Relaxed surfaces of BaSrSn (Pnma)

Miller indices refer to the conventional cell with roughly a = 8.7 Å, b = 5.4 Å, c = 10.0 Å. A slab's termination, or an adsorbate's site, needn't be the most stable one. Unless it was free, the lattice is the bulk crystal's, which may come from another functional.

A (001) slab (8 Ba, 8 Sn and 8 Sr atoms), relaxed in PBEsol:
24
Lattice="5.4018 0 0 0 8.7465 0 0 0 34.5385" pbc="T T F"
Ba 1.35 8.509 8.005
Sr 4.051 3.269 8.886
Sn 4.051 6.589 8.864
Sr 1.35 5.631 10.528
Sn 1.35 2.24 10.668
Ba 4.051 8.628 11.605
Ba 4.051 4.229 12.932
Sn 1.35 6.667 13.727
Sr 1.35 1.332 13.975
Sr 4.051 7.453 15.529
Sn 4.051 2.103 15.799
Ba 1.35 4.578 16.598
Ba 1.35 0.205 17.94
Sn 4.051 6.477 18.74
Sr 4.051 3.08 19.01
Sr 1.35 5.706 20.564
Sn 1.35 2.294 20.811
Ba 4.051 8.603 21.607
Ba 4.051 4.254 22.934
Sn 1.35 6.613 23.871
Sr 1.35 1.258 24.01
Sn 4.051 2.216 25.675
Sr 4.051 7.642 25.652
Ba 1.35 4.136 26.533

A (100) slab (8 Ba, 8 Sn and 8 Sr atoms), relaxed in PBEsol:
24
Lattice="5.4018 0 0 0 10.0627 0 0 0 32.8868" pbc="T T F"
Ba 1.35 3.202 8.204
Sr 1.35 9.193 8.827
Sn 4.051 1.225 9.547
Sn 1.35 6.171 10.116
Sr 4.051 4.457 10.811
Ba 4.051 8.342 11.751
Ba 1.35 1.885 12.28
Sr 1.35 5.854 13.446
Sn 4.051 3.953 14.196
Sn 1.35 9.069 14.326
Sr 4.051 0.759 15.161
Ba 4.051 6.875 16.25
Ba 1.35 3.188 16.637
Sr 1.35 9.303 17.725
Sn 4.051 0.994 18.561
Sn 1.35 6.11 18.691
Sr 4.051 4.208 19.441
Ba 4.051 8.178 20.607
Ba 1.35 1.721 21.136
Sr 1.35 5.606 22.076
Sn 4.051 3.891 22.771
Sn 1.35 8.838 23.34
Sr 4.051 0.87 24.06
Ba 4.051 6.861 24.683

A (101) slab (8 Ba, 8 Sn and 8 Sr atoms), relaxed in PBEsol:
24
Lattice="5.4018 0 0 0 13.3327 0 0 0 26.9624" pbc="T T F"
Ba 4.051 5.761 7.774
Sn 1.35 3.394 8.348
Ba 1.35 0.036 8.413
Sr 4.051 9.931 8.487
Sn 1.35 8.166 9.095
Sr 4.051 2.526 9.931
Sn 4.051 12.61 10.788
Sr 1.35 5.355 10.927
Sr 1.35 10.69 11.361
Ba 4.051 7.908 12
Ba 1.35 1.57 12.599
Sn 4.051 4.38 12.774
Sn 1.35 8.953 14.188
Ba 4.051 11.763 14.363
Ba 1.35 5.424 14.962
Sr 4.051 2.643 15.601
Sr 4.051 7.977 16.036
Sn 1.35 0.723 16.175
Sr 1.35 10.807 17.032
Sn 4.051 5.167 17.867
Sr 1.35 3.402 18.475
Ba 4.051 13.297 18.55
Sn 4.051 9.938 18.614
Ba 1.35 7.572 19.189

A (011) slab (12 Ba, 12 Sn and 12 Sr atoms), relaxed in PBEsol:
36
Lattice="8.7465 0 0 0 11.4209 0 0 0 29.4222" pbc="T T F"
Ba 0.62 0.226 8.211
Ba 3.753 5.936 8.211
Sr 5.82 2.664 9.114
Sr 7.3 8.374 9.114
Sn 2.472 2.918 9.399
Sn 1.902 8.629 9.399
Sn 6.364 5.569 10.605
Sr 0.961 5.66 10.642
Sn 6.756 11.279 10.605
Sr 3.412 11.37 10.642
Ba 0.002 2.244 12.113
Ba 4.372 7.954 12.113
Ba 4.145 3.5 12.643
Ba 0.228 9.211 12.643
Sr 5.758 0.052 13.836
Sr 7.362 5.762 13.836
Sn 2.406 0.293 13.983
Sn 1.967 6.003 13.983
Sn 6.779 2.863 15.439
Sn 6.341 8.573 15.439
Sr 1.384 3.104 15.586
Sr 2.989 8.814 15.586
Ba 4.601 5.366 16.779
Ba 8.518 11.076 16.779
Ba 4.375 0.912 17.31
Ba 8.745 6.622 17.31
Sr 7.785 3.206 18.781
Sn 2.382 3.297 18.817
Sr 5.335 8.916 18.781
Sn 1.991 9.008 18.817
Sn 6.845 0.238 20.023
Sn 6.275 5.948 20.023
Sr 1.447 0.492 20.309
Sr 2.927 6.202 20.309
Ba 4.994 2.93 21.211
Ba 8.126 8.64 21.211
